Relaxed structures: Fm-3m Cs2ZrCl6(110) on I-42d CuInSe2(110)

2 cells of Cs2ZrCl6(110) on 3 of CuInSe2(110), with [1-10] along [1-11]; the film is strained by −2.5% and −2.9% in the plane and +2.3% along its normal. The learned potential PET-MAD placed the film on the substrate, for up to three pairs of terminations. DFT then relaxed up to 6 Å on each side of the interface, with the rest of the substrate held and the rest of the film rigid, and the same atoms of each slab alone.

The interface (60 Cl, 20 Cs, 33 Cu, 33 In, 66 Se and 10 Zr atoms), relaxed in r2SCAN+rVV10:
222
Lattice="7.1032 0 0 -0.067 20.0671 0 0 0 56" pbc="T T F"
Se 2.552 0.927 7.145
Se 0.162 7.616 7.145
Se 4.876 14.305 7.145
Se 4.715 4.078 7.312
Se 2.325 10.767 7.312
Se 7.038 17.456 7.312
Cu 2.667 3.074 8.033
In 5.195 6.515 8.016
Cu 0.277 9.763 8.033
In 2.805 13.204 8.016
Cu 4.99 16.452 8.033
In 0.415 19.893 8.016
Cu 3.309 0.126 9.254
Cu 0.919 6.815 9.254
Cu 5.632 13.504 9.254
Se 1.193 4.343 9.357
Se 5.906 11.032 9.357
Se 3.516 17.721 9.357
In 5.916 3.265 9.459
In 3.526 9.954 9.459
In 1.136 16.643 9.459
Se 5.732 0.689 9.589
Se 3.342 7.378 9.589
Se 0.952 14.067 9.589
Se 2.285 0.762 11.358
Se 6.998 7.451 11.358
Se 4.608 14.14 11.358
In 2.359 3.377 11.481
Cu 4.705 6.684 11.465
In -0.031 10.066 11.481
Cu 2.314 13.372 11.465
In 4.682 16.756 11.481
Cu 7.028 20.061 11.465
Se 4.801 4.273 11.615
Se 2.411 10.962 11.615
Se 0.021 17.651 11.615
Se 5.988 0.937 13.406
Se 3.598 7.626 13.406
Se 1.207 14.315 13.406
In 3.552 0 13.529
Cu 5.908 3.345 13.529
In 1.161 6.689 13.529
Cu 3.518 10.034 13.529
In 5.875 13.378 13.529
Cu 1.128 16.723 13.529
Se 1.099 4.08 13.653
Se 5.812 10.769 13.653
Se 3.422 17.458 13.653
Se 4.65 4.08 15.451
Se 2.26 10.769 15.451
Se 6.973 17.458 15.451
In 0 0 15.575
Cu 2.357 3.345 15.575
In 4.713 6.689 15.575
Cu -0.034 10.034 15.575
In 2.323 13.378 15.575
Cu 4.68 16.723 15.575
Se 2.436 0.937 15.698
Se 0.046 7.626 15.698
Se 4.759 14.315 15.698
Se 1.241 4.282 17.497
Se 5.954 10.971 17.497
Se 3.564 17.66 17.497
Cu 3.552 0 17.621
In 5.908 3.345 17.621
Cu 1.161 6.689 17.621
In 3.518 10.034 17.621
Cu 5.875 13.378 17.621
In 1.128 16.723 17.621
Se 5.845 0.735 17.744
Se 3.455 7.424 17.744
Se 1.065 14.113 17.744
Se 2.294 0.735 19.543
Se 7.007 7.424 19.543
Se 4.617 14.113 19.543
Cu 0 0 19.666
In 2.357 3.345 19.666
Cu 4.713 6.689 19.666
In -0.034 10.034 19.666
Cu 2.323 13.378 19.666
In 4.68 16.723 19.666
Se 4.793 4.282 19.79
Se 2.403 10.971 19.79
Se 0.012 17.66 19.79
Se 5.988 0.937 21.588
Se 3.598 7.626 21.588
Se 1.207 14.315 21.588
In 3.552 0 21.712
Cu 5.908 3.345 21.712
In 1.161 6.689 21.712
Cu 3.518 10.034 21.712
In 5.875 13.378 21.712
Cu 1.128 16.723 21.712
Se 1.099 4.08 21.835
Se 5.812 10.769 21.835
Se 3.422 17.458 21.835
Se 4.674 4.097 23.632
Se 2.258 10.754 23.634
Se 6.963 17.466 23.596
Cu 2.396 3.325 23.737
In 7.077 0 23.76
In 4.708 6.717 23.77
Cu 7.035 10.103 23.82
In 2.295 13.352 23.754
Cu 4.673 16.707 23.779
Se 2.424 0.92 23.889
Se 0.037 7.672 23.857
Se 4.736 14.289 23.922
Se 1.24 4.399 25.55
Se 3.567 17.789 25.64
In 1.193 16.732 25.722
In 5.979 3.374 25.794
Cu 1.06 6.824 25.849
In 3.522 10.083 25.838
Se 5.949 11.017 25.776
Se 5.797 0.765 25.909
Se 3.425 7.464 25.917
Se 0.941 14.142 25.851
Cu 3.412 0.194 25.999
Cu 5.644 13.466 26.059
In 2.672 2.999 27.136
Cu 5.128 6.5 27.217
Cu 2.633 13.272 27.21
In 4.981 16.393 27.275
Cu 0.285 19.85 27.259
In 0.111 9.672 27.652
Se 4.787 4.248 27.939
Se 2.332 11.034 27.931
Se 0.072 17.576 27.881
Se 0.105 7.171 27.963
Se 2.333 0.707 28.053
Se 4.602 14.063 28.139
Cl 5.567 9.785 29.888
Cl 5.006 19.009 30.363
Cl 1.5 18.94 30.631
Cl 1.836 9.13 30.652
Cs 3.431 12.012 31.654
Cl 6.642 6.822 31.847
Zr 6.913 9.273 32.002
Cs 3.235 1.501 32.075
Cl 6.783 1.458 32.094
Cs 3.187 6.479 32.143
Zr 6.701 19.046 32.129
Cl 7.047 11.724 32.192
Cl 6.677 16.572 32.226
Cs 3.176 16.564 32.275
Cl 4.873 9.306 33.416
Cl 4.934 19.105 33.895
Cl 1.24 9.047 33.982
Cl 1.27 19.096 33.995
Cl 1.459 4.064 34.069
Cl 4.934 4.056 34.071
Cl 1.459 14.11 34.082
Cl 4.93 14.069 34.105
Cs 6.746 1.47 35.826
Cl 3.197 1.593 35.829
Cl 3.195 6.523 35.82
Cs 6.713 6.631 35.817
Cs 6.71 11.525 35.831
Cl 3.162 11.608 35.843
Zr 3.195 4.047 35.852
Zr 3.167 14.065 35.857
Cl 3.177 16.538 35.872
Cs 6.713 16.649 35.865
Cl 1.464 4.049 37.605
Cl 4.933 4.051 37.605
Cl 1.43 14.083 37.605
Cl 4.899 14.085 37.605
Cl 1.365 9.068 37.811
Cl 4.998 9.066 37.81
Cl 1.331 19.101 37.811
Cl 4.965 19.099 37.81
Cl 6.763 1.492 39.574
Cs 3.208 1.572 39.573
Cs 3.188 6.528 39.575
Cl 6.736 6.609 39.574
Zr 6.733 9.067 39.574
Cl 6.73 11.525 39.574
Cs 3.175 11.605 39.573
Cs 3.155 16.561 39.575
Cl 6.702 16.642 39.574
Zr 6.699 19.101 39.574
Cl 1.364 9.068 41.338
Cl 4.998 9.066 41.338
Cl 1.331 19.102 41.338
Cl 4.965 19.1 41.338
Cl 1.464 4.049 41.543
Cl 4.933 4.051 41.543
Cl 1.43 14.082 41.543
Cl 4.899 14.084 41.543
Cs 6.759 1.469 43.338
Cl 3.2 1.587 43.297
Zr 3.199 4.051 43.294
Cl 3.194 6.516 43.3
Cs 6.748 6.631 43.337
Cs 6.725 11.502 43.338
Cl 3.166 11.621 43.297
Zr 3.166 14.085 43.294
Cl 3.161 16.55 43.3
Cs 6.714 16.665 43.337
Cl 1.471 4.048 45.071
Cl 4.927 4.048 45.07
Cl 1.438 14.082 45.071
Cl 4.893 14.082 45.07
Cl 1.333 9.065 45.332
Cl 5.03 9.063 45.331
Cl 1.3 19.098 45.332
Cl 4.996 19.097 45.331
Cs 3.216 1.49 46.963
Cs 3.187 6.604 46.977
Cs 3.183 11.524 46.963
Cs 3.153 16.637 46.977
Cl 6.766 1.512 47.095
Cl 6.733 6.588 47.093
Cl 6.733 11.545 47.095
Cl 6.699 16.621 47.093
Zr 6.734 9.066 47.175
Zr 6.7 19.1 47.175
Cl 1.409 9.062 48.833
Cl 4.951 9.068 48.828
Cl 1.376 19.095 48.833
Cl 4.917 19.102 48.828

The strained slab of Fm-3m Cs2ZrCl6(110) alone (60 Cl, 20 Cs and 10 Zr atoms), relaxed in r2SCAN+rVV10:
90
Lattice="7.1032 0 0 -0.067 20.0671 0 0 0 32" pbc="T T F"
Cl 1.421 9.059 6.757
Cl 4.954 9.061 6.758
Cl 1.396 19.088 6.758
Cl 4.929 19.091 6.759
Zr 6.74 9.063 8.405
Zr 6.715 19.094 8.406
Cl 6.78 1.504 8.505
Cl 6.741 6.587 8.515
Cl 6.739 11.54 8.505
Cl 6.715 16.618 8.518
Cs 3.229 1.498 8.617
Cs 3.192 6.594 8.613
Cs 3.188 11.534 8.617
Cs 3.167 16.625 8.613
Cl 1.349 9.066 10.254
Cl 5.03 9.065 10.256
Cl 1.323 19.098 10.256
Cl 5.003 19.098 10.256
Cl 1.477 4.046 10.503
Cl 4.939 4.048 10.503
Cl 1.444 14.078 10.503
Cl 4.906 14.079 10.504
Cs 6.767 1.46 12.232
Cs 6.755 6.638 12.233
Cs 6.732 11.492 12.233
Cs 6.721 16.671 12.235
Cl 3.212 1.582 12.273
Zr 3.207 4.049 12.281
Cl 3.204 6.515 12.271
Cl 3.177 11.615 12.274
Zr 3.174 14.081 12.281
Cl 3.171 16.548 12.27
Cl 1.473 4.048 14.031
Cl 4.942 4.05 14.031
Cl 1.439 14.082 14.031
Cl 4.908 14.084 14.031
Cl 1.374 9.066 14.237
Cl 5.008 9.065 14.237
Cl 1.34 19.1 14.237
Cl 4.974 19.098 14.237
Cl 6.773 1.49 16
Cs 3.217 1.571 15.999
Cs 3.197 6.527 16.002
Cl 6.745 6.608 16
Zr 6.742 9.066 16
Cl 6.739 11.524 16
Cs 3.184 11.604 15.999
Cs 3.164 16.56 16.002
Cl 6.712 16.641 16
Zr 6.709 19.099 16
Cl 1.374 9.067 17.764
Cl 5.008 9.065 17.764
Cl 1.34 19.101 17.764
Cl 4.974 19.099 17.764
Cl 1.473 4.048 17.969
Cl 4.942 4.05 17.97
Cl 1.439 14.082 17.969
Cl 4.909 14.083 17.97
Cl 3.209 1.586 19.724
Zr 3.209 4.05 19.72
Cl 3.204 6.515 19.726
Cl 3.175 11.62 19.724
Zr 3.175 14.084 19.72
Cl 3.17 16.549 19.726
Cs 6.768 1.468 19.765
Cs 6.757 6.63 19.763
Cs 6.734 11.502 19.765
Cs 6.723 16.664 19.763
Cl 1.48 4.047 21.497
Cl 4.936 4.047 21.496
Cl 1.447 14.081 21.497
Cl 4.902 14.081 21.496
Cl 1.342 9.064 21.758
Cl 5.039 9.062 21.758
Cl 1.309 19.097 21.758
Cl 5.005 19.096 21.758
Cs 3.225 1.489 23.39
Cs 3.196 6.603 23.403
Cs 3.192 11.523 23.39
Cs 3.162 16.636 23.403
Cl 6.776 1.51 23.521
Cl 6.742 6.587 23.519
Cl 6.742 11.544 23.521
Cl 6.708 16.62 23.519
Zr 6.743 9.065 23.602
Zr 6.709 19.099 23.602
Cl 1.419 9.061 25.259
Cl 4.96 9.067 25.254
Cl 1.385 19.094 25.259
Cl 4.926 19.101 25.254
